Relaxed structures from a DFT study of N2H4 adsorbed on fluorinated α-Al2O3(0001), with 15.3 bridging F per nm²

They can include metastable forms and reference structures, such as a clean host or a free molecule. Learned potentials proposed many of the starting structures, and made any amorphous part.

The free adsorbate (4 H and 2 N atoms), relaxed in r2SCAN+rVV10:
6
pbc="F F F"
N -0.67 -0.195 -0.282
N 0.71 0.179 -0.173
H -1.055 -0.48 0.613
H -1.179 0.625 -0.584
H 1.259 -0.655 -0.328
H 0.935 0.525 0.754

A slab (42 Al, 42 F, 4 H, 2 N and 42 O atoms), relaxed in r2SCAN+rVV10 with the first 28 atoms held:
132
Lattice="12.5758 0 0 -6.2879 10.891 0 0 0 23" pbc="T T F"
F 10.91 0.639 5
F 1.387 1.123 5.001
F 3.873 1.349 5.001
F 6.419 2.195 5.001
F 9.472 2.679 5
F -0.618 2.905 5
F 1.928 3.751 5
F 4.981 4.235 5
F 7.466 4.461 5
F -2.563 5.307 5
F 0.489 5.791 5
F 2.975 6.017 5
F 5.521 6.863 5
F -4.002 7.347 5
F -1.516 7.573 5
F 1.03 8.419 5.001
F 4.082 8.903 5
F 6.568 9.129 5
F -3.462 9.975 5
F -0.409 10.459 5
F 2.077 10.684 5
Al 5.391 1.038 5.824
Al 0.899 2.593 5.824
Al 8.984 4.149 5.824
Al 4.492 5.705 5.824
Al 0.001 7.261 5.824
Al -4.49 8.817 5.824
Al 3.594 10.373 5.824
Al 2.696 0.519 6.152
Al 10.78 2.074 6.152
Al 6.289 3.631 6.152
Al 1.798 5.189 6.153
Al -2.694 6.742 6.151
Al 5.389 8.297 6.153
Al 0.901 9.853 6.154
O 4.279 0.077 7.066
O 6.777 0.557 7.065
O 9.606 0.925 7.064
O -0.211 1.631 7.066
O 2.287 2.111 7.066
O 5.113 2.48 7.066
O 7.873 3.188 7.065
O 10.371 3.668 7.065
O 0.622 4.035 7.065
O 3.381 4.744 7.066
O 5.88 5.222 7.064
O 8.707 5.591 7.065
O -1.111 6.3 7.064
O 1.389 6.781 7.07
O 4.214 7.147 7.069
O 6.976 7.856 7.064
O -3.102 8.336 7.065
O -0.276 8.704 7.066
O 2.484 9.411 7.07
O 4.982 9.891 7.066
O -4.766 10.259 7.066
Al 8.086 1.556 7.878
Al 3.594 3.113 7.877
Al -0.898 4.669 7.877
Al 7.186 6.223 7.879
Al 2.696 7.779 7.904
Al -1.795 9.336 7.879
Al -6.287 10.889 7.88
Al 5.39 1.04 8.424
Al 0.897 2.591 8.424
Al 8.983 4.149 8.425
Al 4.491 5.709 8.426
Al 0.004 7.262 8.426
Al -4.489 8.816 8.424
Al 3.592 10.369 8.427
O 8.358 0.121 9.234
O 11.187 0.481 9.242
O 1.112 0.961 9.243
O 3.87 1.669 9.242
O 6.694 2.043 9.24
O 9.197 2.519 9.242
O -0.623 3.221 9.24
O 2.206 3.593 9.24
O 4.704 4.074 9.242
O 7.465 4.78 9.242
O -2.286 5.149 9.241
O 0.21 5.623 9.234
O 2.973 6.337 9.247
O 5.808 6.704 9.232
O 8.305 7.184 9.239
O -1.517 7.892 9.242
O 3.806 8.742 9.249
O 6.567 9.449 9.238
O -3.183 9.817 9.243
O -0.686 10.297 9.239
O 1.308 8.259 9.251
Al 1.794 5.186 10.144
Al 2.694 0.518 10.162
Al 10.778 2.072 10.161
Al 6.288 3.634 10.161
Al -2.691 6.742 10.161
Al 5.395 8.295 10.154
Al 0.899 9.859 10.151
Al 8.082 1.56 10.472
Al 3.594 3.111 10.471
Al -0.898 4.663 10.471
Al 7.191 6.225 10.474
Al 2.699 7.785 10.532
Al -1.794 9.335 10.474
Al 6.286 10.887 10.476
F 7.045 0.41 11.303
F 9.595 1.243 11.31
F -0.489 1.464 11.313
F 2.567 1.958 11.312
F 5.106 2.804 11.313
F 7.598 3.027 11.311
F -1.925 3.511 11.311
F 0.617 4.345 11.303
F 3.104 4.58 11.314
F 6.158 5.072 11.309
F 8.706 5.909 11.31
F -1.379 6.132 11.31
F 1.636 6.607 11.292
F 4.245 7.428 11.279
F 6.716 7.699 11.3
F -2.818 8.179 11.313
F -0.279 9.027 11.312
F 2.214 9.292 11.289
F 5.26 9.73 11.309
F -4.774 10.579 11.312
F -2.282 10.803 11.311
H 3.511 5.92 13.319
N 2.71 7.704 13.668
H 1.723 7.589 13.882
N 3.486 6.575 14.091
H 3.043 8.51 14.182
H 3.054 6.101 14.878

A slab (42 Al, 42 F, 4 H, 2 N and 42 O atoms), relaxed in r2SCAN+rVV10 with the first 28 atoms held:
132
Lattice="12.5758 0 0 -6.2879 10.891 0 0 0 23" pbc="T T F"
F 10.91 0.639 5
F 1.387 1.123 5.001
F 3.873 1.349 5.001
F 6.419 2.195 5.001
F 9.472 2.679 5
F -0.618 2.905 5
F 1.928 3.751 5
F 4.981 4.235 5
F 7.466 4.461 5
F -2.563 5.307 5
F 0.489 5.791 5
F 2.975 6.017 5
F 5.521 6.863 5
F -4.002 7.347 5
F -1.516 7.573 5
F 1.03 8.419 5.001
F 4.082 8.903 5
F 6.568 9.129 5
F -3.462 9.975 5
F -0.409 10.459 5
F 2.077 10.684 5
Al 5.391 1.038 5.824
Al 0.899 2.593 5.824
Al 8.984 4.149 5.824
Al 4.492 5.705 5.824
Al 0.001 7.261 5.824
Al -4.49 8.817 5.824
Al 3.594 10.373 5.824
Al 2.696 0.521 6.154
Al 10.78 2.075 6.152
Al 6.287 3.63 6.154
Al 1.799 5.185 6.153
Al -2.694 6.742 6.151
Al 5.391 8.298 6.151
Al 0.899 9.855 6.152
O 4.279 0.077 7.066
O 6.778 0.555 7.064
O 9.605 0.924 7.065
O -0.213 1.633 7.064
O 2.287 2.113 7.07
O 5.112 2.48 7.07
O 7.874 3.189 7.065
O 10.372 3.668 7.065
O 0.623 4.036 7.066
O 3.382 4.743 7.069
O 5.88 5.223 7.066
O 8.708 5.592 7.066
O -1.11 6.3 7.066
O 1.388 6.78 7.064
O 4.216 7.148 7.064
O 6.975 7.855 7.065
O -3.103 8.335 7.066
O -0.277 8.704 7.066
O 2.483 9.412 7.065
O 4.981 9.891 7.065
O -4.768 10.258 7.065
Al 0.001 0.001 7.878
Al 8.084 1.556 7.879
Al 3.595 3.112 7.905
Al -0.897 4.668 7.878
Al 7.187 6.222 7.879
Al 2.697 7.779 7.876
Al -1.797 9.336 7.88
Al 5.388 1.041 8.427
Al 0.903 2.593 8.427
Al 8.985 4.149 8.425
Al 4.492 5.701 8.425
Al 0 7.264 8.423
Al -4.492 8.815 8.424
Al 3.594 10.373 8.424
O 8.363 0.113 9.242
O 11.188 0.481 9.242
O 1.107 0.954 9.234
O 6.705 2.037 9.234
O 9.203 2.517 9.24
O -0.618 3.225 9.243
O 4.704 4.073 9.248
O 7.465 4.782 9.239
O -2.284 5.15 9.243
O 0.213 5.631 9.239
O 2.969 6.345 9.232
O 5.798 6.705 9.241
O 8.299 7.185 9.243
O -1.519 7.893 9.243
O 1.305 8.267 9.24
O 3.807 8.742 9.242
O 6.563 9.443 9.24
O -3.185 9.815 9.239
O -0.685 10.298 9.243
O 3.871 1.669 9.25
O 2.206 3.593 9.25
Al 1.798 5.192 10.145
Al 2.691 0.516 10.152
Al 10.783 2.074 10.161
Al 6.291 3.628 10.154
Al -2.693 6.742 10.162
Al 5.389 8.295 10.159
Al 0.898 9.858 10.161
Al 8.089 1.559 10.474
Al 3.594 3.108 10.534
Al -0.894 4.668 10.474
Al 7.187 6.222 10.473
Al 2.692 7.784 10.469
Al -1.797 9.338 10.475
Al 6.287 10.886 10.471
F 7.059 0.405 11.31
F 9.603 1.244 11.311
F -0.482 1.464 11.311
F 2.521 1.942 11.288
F 5.141 2.775 11.288
F 7.612 3.033 11.3
F -1.918 3.512 11.314
F 0.624 4.361 11.312
F 3.122 4.63 11.281
F 6.155 5.069 11.309
F 8.701 5.911 11.311
F -1.382 6.135 11.312
F 1.66 6.632 11.303
F 4.204 7.462 11.311
F 6.696 7.687 11.313
F -2.823 8.18 11.312
F -0.283 9.027 11.313
F 2.209 9.249 11.311
F 5.258 9.732 11.31
F -4.776 10.564 11.303
F -2.289 10.803 11.311
H 4.524 4.941 13.303
N 3.555 3.246 13.653
H 2.591 3.47 13.886
N 4.463 4.276 14.064
H 3.805 2.404 14.156
H 4.115 4.776 14.876

A slab (42 Al, 42 F, 4 H, 2 N and 42 O atoms), relaxed in r2SCAN+rVV10 with the first 28 atoms held:
132
Lattice="12.5758 0 0 -6.2879 10.891 0 0 0 23" pbc="T T F"
F 10.91 0.639 5
F 1.387 1.123 5.001
F 3.873 1.349 5.001
F 6.419 2.195 5.001
F 9.472 2.679 5
F -0.618 2.905 5
F 1.928 3.751 5
F 4.981 4.235 5
F 7.466 4.461 5
F -2.563 5.307 5
F 0.489 5.791 5
F 2.975 6.017 5
F 5.521 6.863 5
F -4.002 7.347 5
F -1.516 7.573 5
F 1.03 8.419 5.001
F 4.082 8.903 5
F 6.568 9.129 5
F -3.462 9.975 5
F -0.409 10.459 5
F 2.077 10.684 5
Al 5.391 1.038 5.824
Al 0.899 2.593 5.824
Al 8.984 4.149 5.824
Al 4.492 5.705 5.824
Al 0.001 7.261 5.824
Al -4.49 8.817 5.824
Al 3.594 10.373 5.824
Al 2.696 0.521 6.154
Al 10.781 2.075 6.151
Al 6.287 3.63 6.153
Al 1.799 5.185 6.153
Al -2.693 6.742 6.151
Al 5.39 8.298 6.151
Al 0.899 9.854 6.152
O 4.279 0.076 7.067
O 6.778 0.555 7.064
O 9.605 0.924 7.065
O -0.213 1.633 7.064
O 2.288 2.113 7.07
O 5.112 2.48 7.07
O 7.874 3.188 7.065
O 10.372 3.669 7.066
O 0.623 4.036 7.066
O 3.382 4.743 7.07
O 5.88 5.223 7.066
O 8.707 5.592 7.066
O -1.111 6.3 7.066
O 1.388 6.781 7.064
O 4.216 7.148 7.064
O 6.975 7.855 7.065
O -3.103 8.335 7.066
O -0.277 8.704 7.065
O 2.484 9.412 7.065
O 4.982 9.892 7.065
O -4.768 10.258 7.065
Al 0.001 0.001 7.878
Al 8.085 1.555 7.877
Al 3.594 3.112 7.906
Al -0.896 4.668 7.88
Al 7.187 6.223 7.877
Al 2.696 7.779 7.879
Al -1.796 9.336 7.879
Al 5.388 1.04 8.426
Al 0.903 2.594 8.427
Al 8.987 4.149 8.424
Al 4.489 5.702 8.426
Al 0.001 7.263 8.424
Al -4.492 8.815 8.424
Al 3.594 10.372 8.424
O 8.363 0.113 9.241
O 11.187 0.481 9.241
O 1.107 0.954 9.233
O 6.704 2.037 9.233
O 9.201 2.518 9.24
O -0.619 3.224 9.242
O 2.206 3.593 9.25
O 4.705 4.074 9.248
O 7.465 4.781 9.239
O -2.285 5.15 9.243
O 0.213 5.63 9.238
O 2.969 6.345 9.233
O 5.798 6.703 9.242
O 8.299 7.184 9.242
O -1.519 7.893 9.242
O 1.305 8.267 9.24
O 3.807 8.742 9.242
O 6.562 9.443 9.24
O -3.184 9.815 9.239
O -0.685 10.298 9.242
O 3.873 1.67 9.251
Al 2.691 0.516 10.15
Al 6.291 3.627 10.144
Al 10.784 2.075 10.161
Al 1.799 5.192 10.154
Al -2.693 6.742 10.162
Al 5.388 8.296 10.161
Al 0.898 9.857 10.161
Al 8.09 1.558 10.47
Al 3.588 3.112 10.535
Al -0.893 4.668 10.475
Al 7.188 6.224 10.471
Al 2.692 7.782 10.474
Al -1.797 9.337 10.474
Al 6.287 10.886 10.471
F 7.058 0.407 11.31
F 9.602 1.244 11.311
F -0.482 1.464 11.31
F 2.521 1.938 11.286
F 5.141 2.779 11.291
F 7.608 3.029 11.303
F -1.92 3.512 11.313
F 0.622 4.358 11.31
F 3.123 4.629 11.282
F 6.162 5.065 11.314
F 8.7 5.911 11.312
F -1.384 6.135 11.312
F 1.654 6.634 11.301
F 4.207 7.464 11.309
F 6.698 7.687 11.313
F -2.823 8.18 11.311
F -0.283 9.028 11.313
F 2.209 9.252 11.31
F 5.259 9.733 11.311
F -4.775 10.562 11.302
F -2.288 10.803 11.312
H 4.874 4.648 13.345
N 3.654 3.111 13.652
H 4.206 2.281 13.846
N 4.303 4.306 14.108
H 2.784 3.026 14.162
H 4.921 4.118 14.89

A slab (42 Al, 42 F, 4 H, 2 N and 42 O atoms), relaxed in r2SCAN+rVV10 with the first 28 atoms held:
132
Lattice="12.5758 0 0 -6.2879 10.891 0 0 0 23" pbc="T T F"
F 10.91 0.639 5
F 1.387 1.123 5.001
F 3.873 1.349 5.001
F 6.419 2.195 5.001
F 9.472 2.679 5
F -0.618 2.905 5
F 1.928 3.751 5
F 4.981 4.235 5
F 7.466 4.461 5
F -2.563 5.307 5
F 0.489 5.791 5
F 2.975 6.017 5
F 5.521 6.863 5
F -4.002 7.347 5
F -1.516 7.573 5
F 1.03 8.419 5.001
F 4.082 8.903 5
F 6.568 9.129 5
F -3.462 9.975 5
F -0.409 10.459 5
F 2.077 10.684 5
Al 5.391 1.038 5.824
Al 0.899 2.593 5.824
Al 8.984 4.149 5.824
Al 4.492 5.705 5.824
Al 0.001 7.261 5.824
Al -4.49 8.817 5.824
Al 3.594 10.373 5.824
Al 2.696 0.519 6.152
Al 10.78 2.075 6.152
Al 6.289 3.632 6.154
Al 1.798 5.186 6.151
Al -2.696 6.741 6.153
Al 5.392 8.297 6.153
Al 0.899 9.854 6.152
O 4.28 0.075 7.066
O 6.778 0.555 7.066
O 9.604 0.924 7.066
O -0.212 1.632 7.065
O 2.286 2.112 7.066
O 5.113 2.479 7.065
O 7.873 3.188 7.066
O 10.371 3.667 7.064
O 0.622 4.036 7.065
O 3.38 4.745 7.064
O 5.88 5.225 7.069
O 8.706 5.592 7.069
O -1.109 6.3 7.065
O 1.389 6.78 7.065
O 4.215 7.148 7.065
O 6.976 7.855 7.069
O -3.102 8.335 7.066
O -0.275 8.704 7.066
O 2.483 9.412 7.066
O 4.981 9.892 7.065
O -4.766 10.26 7.064
Al 0.002 0 7.877
Al 8.084 1.557 7.88
Al 3.594 3.113 7.879
Al -0.898 4.667 7.878
Al 7.187 6.224 7.902
Al 2.697 7.779 7.877
Al -1.796 9.335 7.879
Al 5.389 1.036 8.424
Al 0.899 2.593 8.425
Al 8.982 4.152 8.427
Al 4.496 5.704 8.426
Al 0.002 7.26 8.424
Al -4.491 8.813 8.426
Al 3.593 10.375 8.424
O 8.362 0.113 9.243
O 11.186 0.486 9.241
O 1.112 0.962 9.242
O 3.867 1.664 9.24
O 6.697 2.036 9.238
O 9.197 2.519 9.242
O -0.62 3.224 9.242
O 2.205 3.593 9.242
O 4.7 4.066 9.233
O 7.465 4.781 9.249
O -2.278 5.149 9.235
O 0.219 5.629 9.24
O 2.974 6.337 9.242
O 5.799 6.706 9.246
O 8.297 7.186 9.25
O -1.518 7.893 9.24
O 1.308 8.262 9.242
O 3.806 8.741 9.24
O 6.563 9.454 9.234
O -3.185 9.816 9.242
O -0.685 10.296 9.243
Al 5.392 8.301 10.146
Al 2.694 0.517 10.161
Al 10.779 2.078 10.161
Al 6.284 3.628 10.154
Al 1.8 5.186 10.16
Al -2.691 6.74 10.153
Al 0.899 9.856 10.162
Al -0.003 0.003 10.471
Al 8.083 1.56 10.476
Al 3.593 3.108 10.474
Al -0.893 4.669 10.472
Al 7.19 6.219 10.528
Al 2.695 7.78 10.471
Al -1.796 9.334 10.475
F 7.058 0.402 11.312
F 9.598 1.248 11.313
F -0.487 1.469 11.311
F 2.562 1.955 11.31
F 5.107 2.784 11.301
F 7.594 3.028 11.309
F -1.923 3.517 11.31
F 0.62 4.355 11.311
F 3.113 4.58 11.31
F 6.11 5.059 11.28
F 8.733 5.888 11.292
F -1.371 6.141 11.304
F 1.674 6.624 11.313
F 4.212 7.468 11.313
F 6.702 7.726 11.292
F -2.822 8.177 11.312
F -0.281 9.023 11.312
F 2.21 9.246 11.312
F 5.252 9.74 11.304
F -4.778 10.576 11.31
F -2.286 10.8 11.313
H 5.12 6.216 13.295
N 7.064 6.253 13.702
H 7.346 7.21 13.897
N 5.707 6.004 14.092
H 7.654 5.642 14.253
H 5.421 6.613 14.852
